Relaxed point defects in WSi (P213)

Each is one defect in a periodic cell, named by the atoms that it adds and removes. Nearby atoms may have rearranged, and its site needn't be the most stable one. Unless it was free, the lattice is the bulk crystal's, which may come from another functional.

One W vacancy (Si32W31), relaxed in r2SCAN:
63
Lattice="9.7208 0 0 0 9.7208 0 0 0 9.7208" pbc="T T T"
Si 2.924 4.389 0.458
Si 7.785 4.439 0.451
W 0.583 5.401 0.5
W 5.429 5.394 0.539
Si 7.803 9.301 0.511
W 5.401 0.5 0.583
Si 2.733 9.36 0.55
Si 1.804 1.804 1.804
W 4.26 7.875 1.806
Si 6.808 1.981 1.924
W 4.263 2.972 1.9
W 9.148 3.018 1.876
Si 6.776 6.861 1.946
W 9.16 7.829 1.925
Si 1.924 6.808 1.981
Si 9.36 0.55 2.733
Si 4.389 0.458 2.924
Si 9.284 5.338 2.88
Si 4.379 5.35 2.901
W 1.9 4.263 2.972
W 6.75 4.341 2.977
W 1.876 9.148 3.018
W 6.782 9.236 2.988
W 7.875 1.806 4.26
W 2.972 1.9 4.263
W 2.977 6.75 4.341
W 7.852 6.71 4.278
Si 0.458 2.924 4.389
Si 5.35 2.901 4.379
Si 0.451 7.785 4.439
Si 5.345 7.774 4.353
Si 7.774 4.353 5.345
Si 2.88 9.284 5.338
W 5.394 0.539 5.429
W 0.5 0.583 5.401
Si 2.901 4.379 5.35
W 0.539 5.429 5.394
W 5.411 5.411 5.411
Si 7.762 9.218 5.356
W 4.341 2.977 6.75
W 4.278 7.852 6.71
Si 1.981 1.924 6.808
Si 6.861 1.946 6.776
W 9.236 2.988 6.782
Si 6.819 6.819 6.819
W 9.183 7.863 6.794
Si 1.946 6.776 6.861
Si 4.439 0.451 7.785
Si 9.301 0.511 7.803
Si 4.353 5.345 7.774
Si 9.218 5.356 7.762
W 1.925 9.16 7.829
W 1.806 4.26 7.875
W 6.71 4.278 7.852
W 6.794 9.183 7.863
W 3.018 1.876 9.148
W 7.829 1.925 9.16
W 2.988 6.782 9.236
W 7.863 6.794 9.183
Si 5.356 7.762 9.218
Si 5.338 2.88 9.284
Si 0.511 7.803 9.301
Si 0.55 2.733 9.36

One Si vacancy (Si31W32), relaxed in r2SCAN:
63
Lattice="9.7208 0 0 0 9.7208 0 0 0 9.7208" pbc="T T T"
Si 7.763 4.38 0.41
W 0.494 0.494 0.494
Si 2.895 4.336 0.47
Si 7.727 9.256 0.462
W 5.372 0.551 0.557
W 0.557 5.372 0.551
W 5.422 5.386 0.576
Si 2.872 9.383 0.573
W 4.303 7.842 1.826
W 9.092 3.039 1.915
Si 1.955 6.798 1.938
Si 6.818 6.834 1.942
W 9.159 7.901 1.865
Si 6.798 1.938 1.955
W 4.275 2.987 1.951
Si 4.336 0.47 2.895
Si 9.383 0.573 2.872
W 6.76 4.326 2.911
Si 4.394 5.36 2.938
Si 9.281 5.373 2.916
W 1.951 4.275 2.987
W 1.915 9.092 3.039
W 6.763 9.185 2.974
W 7.842 1.826 4.303
W 2.987 1.951 4.275
Si 0.47 2.895 4.336
W 7.784 6.707 4.308
W 2.911 6.76 4.326
Si 5.312 7.779 4.345
Si 5.36 2.938 4.394
Si 0.41 7.763 4.38
Si 7.779 4.345 5.312
Si 7.746 9.223 5.343
W 0.551 0.557 5.372
W 5.386 0.576 5.422
Si 2.938 4.394 5.36
W 0.576 5.422 5.386
W 5.442 5.442 5.442
Si 2.916 9.281 5.373
W 4.308 7.784 6.707
W 9.177 7.837 6.732
Si 6.834 1.942 6.818
Si 1.938 1.955 6.798
W 4.326 2.911 6.76
W 9.185 2.974 6.763
Si 1.942 6.818 6.834
Si 6.831 6.831 6.831
Si 9.256 0.462 7.727
Si 9.223 5.343 7.746
Si 4.38 0.41 7.763
W 1.826 4.303 7.842
W 6.707 4.308 7.784
Si 4.345 5.312 7.779
W 6.732 9.177 7.837
W 1.865 9.159 7.901
W 3.039 1.915 9.092
W 7.901 1.865 9.159
W 7.837 6.732 9.177
W 2.974 6.763 9.185
Si 5.343 7.746 9.223
Si 5.373 2.916 9.281
Si 0.462 7.727 9.256
Si 0.573 2.872 9.383
